Relaxed structures from a DFT study of these cases:
- the reaction ZnCl2* + CO(g) → ZnCl2(CO)* at a top Zn atom (originally bonded to 3 O) on bare wurtzite ZnO(10-10)
- a top Zn atom (originally bonded to 3 O) carrying 2 Cl (the surface has 2 H on its O atoms) on bare wurtzite ZnO(10-10)
- a top Zn atom (originally bonded to 3 O) carrying 2 Cl and 1 CO (the surface has 2 H on its O atoms) on bare wurtzite ZnO(10-10)
- the etch reaction ZnO(s) + 2 HCl(g) + CO(g) → ZnCl2(CO)(g) + H2O(g) of bulk ZnO (P63mc)
- the reaction Zn* + 2 HCl(g) + CO(g) → Zn vacancy holding 2 H + ZnCl2(CO)(g) at a top Zn atom (originally bonded to 3 O) on bare wurtzite ZnO(10-10)
- the reaction ZnCl2(CO)* + 2 H* (on O) → Zn vacancy holding 2 H + ZnCl2(CO)(g) at a top Zn atom (originally bonded to 3 O) on bare wurtzite ZnO(10-10)

They can include metastable forms and reference structures, such as a clean host or a free molecule. Learned potentials proposed many of the starting structures, and made any amorphous part.

A slab (CCl2H2O65Zn64), relaxed in r2SCAN+rVV10 with the first 64 atoms held:
134
Lattice="12.232 0 0 -5.4269 10.9622 0 0 0 30" pbc="T T F"
O 2.527 0.332 6
O 8.643 0.332 6
O 4.228 3.072 6
O 10.344 3.072 6
O -0.187 5.813 6
O 5.929 5.813 6
O 1.514 8.554 6
O 7.63 8.554 6
Zn 0.992 1.289 6.344
Zn 7.108 1.289 6.344
Zn 2.693 4.03 6.344
Zn 8.809 4.03 6.344
Zn -1.722 6.77 6.344
Zn 4.394 6.77 6.344
Zn -0.02 9.511 6.344
Zn 6.096 9.511 6.344
Zn 3.892 1.382 6.815
Zn 10.008 1.382 6.815
Zn -0.522 4.123 6.815
Zn 5.593 4.123 6.815
Zn 1.179 6.863 6.815
Zn 7.295 6.863 6.815
Zn -3.236 9.604 6.815
Zn 2.88 9.604 6.815
O 5.562 0.35 6.964
O 11.678 0.35 6.964
O 1.147 3.091 6.964
O 7.263 3.091 6.964
O 2.848 5.832 6.964
O 8.964 5.832 6.964
O -1.566 8.572 6.964
O 4.55 8.572 6.964
O 3.349 1.715 8.765
O 9.465 1.715 8.765
O -1.066 4.455 8.765
O 5.05 4.455 8.765
O 0.635 7.196 8.765
O 6.751 7.196 8.765
O -3.779 9.936 8.765
O 2.336 9.936 8.765
Zn 6.102 0.01 8.878
Zn 12.218 0.01 8.878
Zn 1.687 2.75 8.878
Zn 7.803 2.75 8.878
Zn 3.389 5.491 8.878
Zn 9.505 5.491 8.878
Zn -1.026 8.231 8.878
Zn 5.09 8.231 8.878
Zn 3.021 0.02 9.675
Zn 9.136 0.02 9.675
Zn 4.722 2.76 9.675
Zn 10.838 2.76 9.675
Zn 0.307 5.501 9.675
Zn 6.423 5.501 9.675
Zn 2.008 8.242 9.675
Zn 8.124 8.242 9.675
O 0.285 1.722 9.758
O 6.401 1.722 9.758
O 1.986 4.463 9.758
O 8.102 4.463 9.758
O -2.428 7.203 9.758
O 3.688 7.203 9.758
O -0.727 9.944 9.758
O 5.389 9.944 9.758
O 2.525 0.332 11.576
O 8.604 0.345 11.551
Zn 0.861 1.378 11.631
Zn 6.912 1.35 11.603
O 4.157 3.075 11.55
O 10.324 3.084 11.562
Zn 8.673 4.156 11.589
O -0.228 5.822 11.571
O 5.908 5.867 11.551
Zn 4.222 6.883 11.643
O 7.622 8.544 11.556
O 1.499 8.597 11.577
Zn -0.202 9.624 11.646
Zn 5.957 9.573 11.616
Zn 2.493 4.138 11.657
Zn -1.918 6.866 11.65
Zn 10.056 1.329 12.387
O 7.213 3.125 12.377
Zn 5.527 4.159 12.406
Zn 1.163 6.883 12.444
O 11.703 0.31 12.533
Zn 3.886 1.392 12.512
Zn -0.526 4.117 12.469
Zn 7.302 6.889 12.549
O -1.552 8.551 12.548
Zn -3.25 9.57 12.528
Zn 2.898 9.624 12.496
O 5.566 0.353 12.586
O 1.132 3.071 12.587
O 2.831 5.846 12.555
O 8.961 5.789 12.595
O 4.563 8.589 12.573
Zn 7.841 2.734 14.122
O 9.496 1.716 14.252
O 5.043 4.424 14.299
Zn 0.117 0.002 14.401
O 3.415 1.715 14.442
O -1.123 4.477 14.403
O 6.779 7.127 14.402
O 0.586 7.215 14.368
Zn 5.146 8.115 14.432
O -3.736 9.92 14.365
O 2.379 9.985 14.405
Zn 6.098 0.039 14.513
Zn 1.71 2.71 14.539
Zn 3.401 5.5 14.508
Zn 9.401 5.461 14.516
Zn -1.095 8.274 14.491
Zn 0.481 5.394 14.936
Zn -1.217 2.643 14.956
Zn 6.535 5.392 15.008
Zn 2.143 8.165 14.962
Zn -2.25 10.832 15.009
O 6.539 1.798 15.243
H -3.328 7.708 15.195
Zn 9.121 0.111 15.296
O 0.296 1.67 15.326
Zn 4.814 2.744 15.263
O 2.011 4.441 15.292
O -2.506 7.194 15.277
O 3.696 7.224 15.304
O -0.655 9.932 15.348
O 5.362 9.966 15.321
O 8.051 4.266 15.405
H 5.656 9.82 16.228
Zn 7.402 2.818 16.76
Cl 8.863 1.091 17.383
Cl 5.294 3.546 17.45
C 8.426 4.312 18.14
O 8.897 5.262 18.512

A slab (CCl2H2O65Zn64), relaxed in r2SCAN+rVV10 with the first 64 atoms held:
134
Lattice="12.232 0 0 -5.4269 10.9622 0 0 0 30" pbc="T T F"
O 2.527 0.332 6
O 8.643 0.332 6
O 4.228 3.072 6
O 10.344 3.072 6
O -0.187 5.813 6
O 5.929 5.813 6
O 1.514 8.554 6
O 7.63 8.554 6
Zn 0.992 1.289 6.344
Zn 7.108 1.289 6.344
Zn 2.693 4.03 6.344
Zn 8.809 4.03 6.344
Zn -1.722 6.77 6.344
Zn 4.394 6.77 6.344
Zn -0.02 9.511 6.344
Zn 6.096 9.511 6.344
Zn 3.892 1.382 6.815
Zn 10.008 1.382 6.815
Zn -0.522 4.123 6.815
Zn 5.593 4.123 6.815
Zn 1.179 6.863 6.815
Zn 7.295 6.863 6.815
Zn -3.236 9.604 6.815
Zn 2.88 9.604 6.815
O 5.562 0.35 6.964
O 11.678 0.35 6.964
O 1.147 3.091 6.964
O 7.263 3.091 6.964
O 2.848 5.832 6.964
O 8.964 5.832 6.964
O -1.566 8.572 6.964
O 4.55 8.572 6.964
O 3.349 1.715 8.765
O 9.465 1.715 8.765
O -1.066 4.455 8.765
O 5.05 4.455 8.765
O 0.635 7.196 8.765
O 6.751 7.196 8.765
O -3.779 9.936 8.765
O 2.336 9.936 8.765
Zn 6.102 0.01 8.878
Zn 12.218 0.01 8.878
Zn 1.687 2.75 8.878
Zn 7.803 2.75 8.878
Zn 3.389 5.491 8.878
Zn 9.505 5.491 8.878
Zn -1.026 8.231 8.878
Zn 5.09 8.231 8.878
Zn 3.021 0.02 9.675
Zn 9.136 0.02 9.675
Zn 4.722 2.76 9.675
Zn 10.838 2.76 9.675
Zn 0.307 5.501 9.675
Zn 6.423 5.501 9.675
Zn 2.008 8.242 9.675
Zn 8.124 8.242 9.675
O 0.285 1.722 9.758
O 6.401 1.722 9.758
O 1.986 4.463 9.758
O 8.102 4.463 9.758
O -2.428 7.203 9.758
O 3.688 7.203 9.758
O -0.727 9.944 9.758
O 5.389 9.944 9.758
O 10.302 3.115 11.54
O 2.494 0.326 11.578
O 8.597 0.356 11.568
Zn 0.845 1.399 11.605
Zn 6.91 1.405 11.648
O 4.205 3.07 11.58
Zn 2.536 4.129 11.64
Zn 8.619 4.153 11.64
O -0.202 5.803 11.566
O 5.923 5.852 11.57
Zn -1.872 6.84 11.62
O 1.486 8.566 11.557
O 7.606 8.584 11.55
Zn -0.191 9.606 11.634
Zn 5.907 9.557 11.605
Zn 4.24 6.879 11.652
O 11.623 0.352 12.428
Zn 9.969 1.44 12.44
Zn 1.202 6.84 12.435
Zn -3.201 9.565 12.441
Zn 2.869 9.605 12.444
O 5.548 0.335 12.542
Zn 3.871 1.362 12.511
O 1.159 3.068 12.544
Zn -0.517 4.087 12.473
Zn 5.584 4.147 12.469
Zn 7.314 6.905 12.525
O -1.562 8.534 12.545
O 7.254 3.1 12.55
O 2.871 5.821 12.557
O 8.978 5.841 12.555
O 4.542 8.586 12.603
Zn 12.206 0.043 14.211
O -1.094 4.41 14.337
O 0.64 7.246 14.311
O 3.319 1.693 14.401
O 9.493 1.77 14.356
O 5.058 4.472 14.393
O 6.856 7.297 14.37
O -3.814 9.883 14.372
O 2.301 9.931 14.372
Zn 6.007 0.001 14.493
Zn 1.685 2.8 14.486
Zn 7.773 2.8 14.502
Zn 3.357 5.472 14.533
Zn 9.447 5.459 14.45
Zn 5.151 8.136 14.511
Zn -1.033 8.312 14.451
H -4.099 9 14.688
Zn 9.14 0.04 14.955
Zn 4.884 2.654 14.984
Zn 0.343 5.482 15.01
Zn 6.586 5.535 14.989
Zn 2.196 8.112 14.97
O 0.276 1.65 15.185
O 6.438 1.684 15.281
Zn -1.346 2.774 15.311
O 1.904 4.5 15.295
O 8.085 4.482 15.326
O 3.733 7.181 15.33
O -0.807 9.962 15.301
O 5.375 10.016 15.312
Zn 3.064 0.023 15.45
O -1.969 6.923 15.434
H -2.43 7.184 16.236
C 6.013 10.003 16.69
Zn 0.089 0.847 17.004
O 6.01 8.949 17.227
Cl 2.306 0.618 17.534
Cl 10.866 2.554 17.612

A slab (CCl2H2O65Zn64), relaxed in r2SCAN+rVV10 with the first 64 atoms held:
134
Lattice="12.232 0 0 -5.4269 10.9622 0 0 0 30" pbc="T T F"
O 2.527 0.332 6
O 8.643 0.332 6
O 4.228 3.072 6
O 10.344 3.072 6
O -0.187 5.813 6
O 5.929 5.813 6
O 1.514 8.554 6
O 7.63 8.554 6
Zn 0.992 1.289 6.344
Zn 7.108 1.289 6.344
Zn 2.693 4.03 6.344
Zn 8.809 4.03 6.344
Zn -1.722 6.77 6.344
Zn 4.394 6.77 6.344
Zn -0.02 9.511 6.344
Zn 6.096 9.511 6.344
Zn 3.892 1.382 6.815
Zn 10.008 1.382 6.815
Zn -0.522 4.123 6.815
Zn 5.593 4.123 6.815
Zn 1.179 6.863 6.815
Zn 7.295 6.863 6.815
Zn -3.236 9.604 6.815
Zn 2.88 9.604 6.815
O 5.562 0.35 6.964
O 11.678 0.35 6.964
O 1.147 3.091 6.964
O 7.263 3.091 6.964
O 2.848 5.832 6.964
O 8.964 5.832 6.964
O -1.566 8.572 6.964
O 4.55 8.572 6.964
O 3.349 1.715 8.765
O 9.465 1.715 8.765
O -1.066 4.455 8.765
O 5.05 4.455 8.765
O 0.635 7.196 8.765
O 6.751 7.196 8.765
O -3.779 9.936 8.765
O 2.336 9.936 8.765
Zn 6.102 0.01 8.878
Zn 12.218 0.01 8.878
Zn 1.687 2.75 8.878
Zn 7.803 2.75 8.878
Zn 3.389 5.491 8.878
Zn 9.505 5.491 8.878
Zn -1.026 8.231 8.878
Zn 5.09 8.231 8.878
Zn 3.021 0.02 9.675
Zn 9.136 0.02 9.675
Zn 4.722 2.76 9.675
Zn 10.838 2.76 9.675
Zn 0.307 5.501 9.675
Zn 6.423 5.501 9.675
Zn 2.008 8.242 9.675
Zn 8.124 8.242 9.675
O 0.285 1.722 9.758
O 6.401 1.722 9.758
O 1.986 4.463 9.758
O 8.102 4.463 9.758
O -2.428 7.203 9.758
O 3.688 7.203 9.758
O -0.727 9.944 9.758
O 5.389 9.944 9.758
O 8.577 0.352 11.542
O 10.305 3.126 11.539
O 7.608 8.573 11.541
O 2.507 0.318 11.553
Zn 0.867 1.389 11.607
O 4.175 3.053 11.582
Zn 8.617 4.128 11.635
O -0.202 5.787 11.581
O 5.892 5.855 11.583
Zn -1.869 6.838 11.614
O 1.514 8.577 11.577
Zn -0.175 9.627 11.633
Zn 5.926 9.576 11.601
Zn 6.9 1.402 11.654
Zn 2.511 4.124 11.655
Zn 4.209 6.907 11.662
O 11.624 0.367 12.401
Zn 9.974 1.412 12.398
Zn 5.553 4.124 12.438
Zn 1.171 6.866 12.447
Zn 7.33 6.88 12.407
Zn 3.855 1.333 12.534
O 7.229 3.115 12.543
Zn -0.517 4.069 12.486
O -1.522 8.52 12.511
Zn -3.194 9.56 12.505
Zn 2.88 9.641 12.49
O 5.558 0.338 12.576
O 1.152 3.057 12.582
O 2.846 5.834 12.561
O 8.966 5.83 12.553
O 4.567 8.601 12.62
Zn -5.333 10.903 14.147
O 9.433 1.758 14.248
O -3.783 9.85 14.294
O 3.309 1.639 14.432
O -1.069 4.409 14.4
O 5.046 4.479 14.374
Zn 9.484 5.436 14.435
O 0.619 7.217 14.368
O 6.8 7.267 14.382
Zn -1.071 8.325 14.435
O 2.365 9.981 14.42
Zn 6.035 0.018 14.547
Zn 1.663 2.697 14.538
Zn 7.764 2.762 14.487
Zn 3.373 5.519 14.514
Zn 5.106 8.368 14.559
H 7.575 7.771 14.711
Zn 0.471 5.401 14.947
Zn 4.823 2.642 14.982
Zn 6.588 5.399 14.977
Zn 2.171 8.154 14.967
Zn 9.269 0.053 15.07
O 0.21 1.599 15.221
Zn 10.848 2.686 15.221
O -2.396 7.152 15.245
O 6.401 1.732 15.31
O 2.003 4.429 15.294
O 8.123 4.46 15.328
O 3.758 7.24 15.299
O -0.749 9.936 15.342
Zn -2.445 10.794 15.324
O 5.488 10.101 15.401
H -2.455 7.214 16.201
Zn 11.983 0.335 16.741
Cl 10.199 1.782 17.344
Cl -3.529 10.957 17.434
C 5.655 9.703 18.164
O 5.035 8.845 18.542

A slab (H2O64Zn63), relaxed in r2SCAN+rVV10 with the first 64 atoms held:
129
Lattice="12.232 0 0 -5.4269 10.9622 0 0 0 30" pbc="T T F"
O 2.527 0.332 6
O 8.643 0.332 6
O 4.228 3.072 6
O 10.344 3.072 6
O -0.187 5.813 6
O 5.929 5.813 6
O 1.514 8.554 6
O 7.63 8.554 6
Zn 0.992 1.289 6.344
Zn 7.108 1.289 6.344
Zn 2.693 4.03 6.344
Zn 8.809 4.03 6.344
Zn -1.722 6.77 6.344
Zn 4.394 6.77 6.344
Zn -0.02 9.511 6.344
Zn 6.096 9.511 6.344
Zn 3.892 1.382 6.815
Zn 10.008 1.382 6.815
Zn -0.522 4.123 6.815
Zn 5.593 4.123 6.815
Zn 1.179 6.863 6.815
Zn 7.295 6.863 6.815
Zn -3.236 9.604 6.815
Zn 2.88 9.604 6.815
O 5.562 0.35 6.964
O 11.678 0.35 6.964
O 1.147 3.091 6.964
O 7.263 3.091 6.964
O 2.848 5.832 6.964
O 8.964 5.832 6.964
O -1.566 8.572 6.964
O 4.55 8.572 6.964
O 3.349 1.715 8.765
O 9.465 1.715 8.765
O -1.066 4.455 8.765
O 5.05 4.455 8.765
O 0.635 7.196 8.765
O 6.751 7.196 8.765
O -3.779 9.936 8.765
O 2.336 9.936 8.765
Zn 6.102 0.01 8.878
Zn 12.218 0.01 8.878
Zn 1.687 2.75 8.878
Zn 7.803 2.75 8.878
Zn 3.389 5.491 8.878
Zn 9.505 5.491 8.878
Zn -1.026 8.231 8.878
Zn 5.09 8.231 8.878
Zn 3.021 0.02 9.675
Zn 9.136 0.02 9.675
Zn 4.722 2.76 9.675
Zn 10.838 2.76 9.675
Zn 0.307 5.501 9.675
Zn 6.423 5.501 9.675
Zn 2.008 8.242 9.675
Zn 8.124 8.242 9.675
O 0.285 1.722 9.758
O 6.401 1.722 9.758
O 1.986 4.463 9.758
O 8.102 4.463 9.758
O -2.428 7.203 9.758
O 3.688 7.203 9.758
O -0.727 9.944 9.758
O 5.389 9.944 9.758
O 7.602 8.578 11.543
O 2.497 0.339 11.551
O 8.591 0.345 11.551
Zn 0.825 1.351 11.628
Zn 6.913 1.39 11.639
O 4.188 3.091 11.573
O 10.302 3.09 11.567
Zn 2.522 4.144 11.635
Zn 8.608 4.136 11.634
O -0.211 5.844 11.557
O 5.909 5.84 11.554
Zn -1.901 6.888 11.63
O 1.485 8.574 11.557
Zn -0.192 9.623 11.634
Zn 5.922 9.59 11.642
Zn 4.238 6.882 11.663
Zn 3.881 1.367 12.446
Zn 10 1.359 12.403
Zn -0.535 4.144 12.41
Zn 1.187 6.872 12.445
Zn 2.902 9.583 12.43
O 7.242 3.084 12.547
Zn 5.585 4.151 12.456
O 8.965 5.827 12.515
Zn 7.292 6.912 12.526
O -1.554 8.57 12.535
Zn -3.254 9.573 12.507
O 5.549 0.35 12.564
O 11.665 0.352 12.575
O 1.115 3.074 12.552
O 2.845 5.824 12.582
O 4.56 8.573 12.598
O 9.448 1.674 14.327
O -1.056 4.524 14.348
O 2.322 9.931 14.326
O -3.722 10.021 14.321
O 3.361 1.717 14.384
Zn 1.765 2.803 14.391
O 5.079 4.444 14.387
Zn 9.432 5.547 14.433
O 0.604 7.222 14.355
O 6.779 7.151 14.361
Zn 6.801 10.748 14.432
Zn 6.096 0.007 14.501
Zn 7.765 2.733 14.473
Zn 3.429 5.5 14.536
Zn -1.067 8.289 14.464
Zn 5.2 8.183 14.605
Zn 10.838 2.771 14.885
Zn 4.92 2.647 14.987
Zn 0.523 5.429 14.959
Zn 6.667 5.41 14.99
Zn 2.184 8.135 14.959
Zn -2.204 10.83 14.986
Zn 3.859 10.832 14.96
O -2.48 7.248 15.249
H -3.311 7.748 15.193
O 6.446 1.68 15.348
O 0.23 1.758 15.311
O 2.019 4.425 15.341
O 8.198 4.387 15.308
O 3.711 7.199 15.348
O -0.653 9.915 15.37
O 5.399 9.946 15.393
H 0.4 1.657 16.254
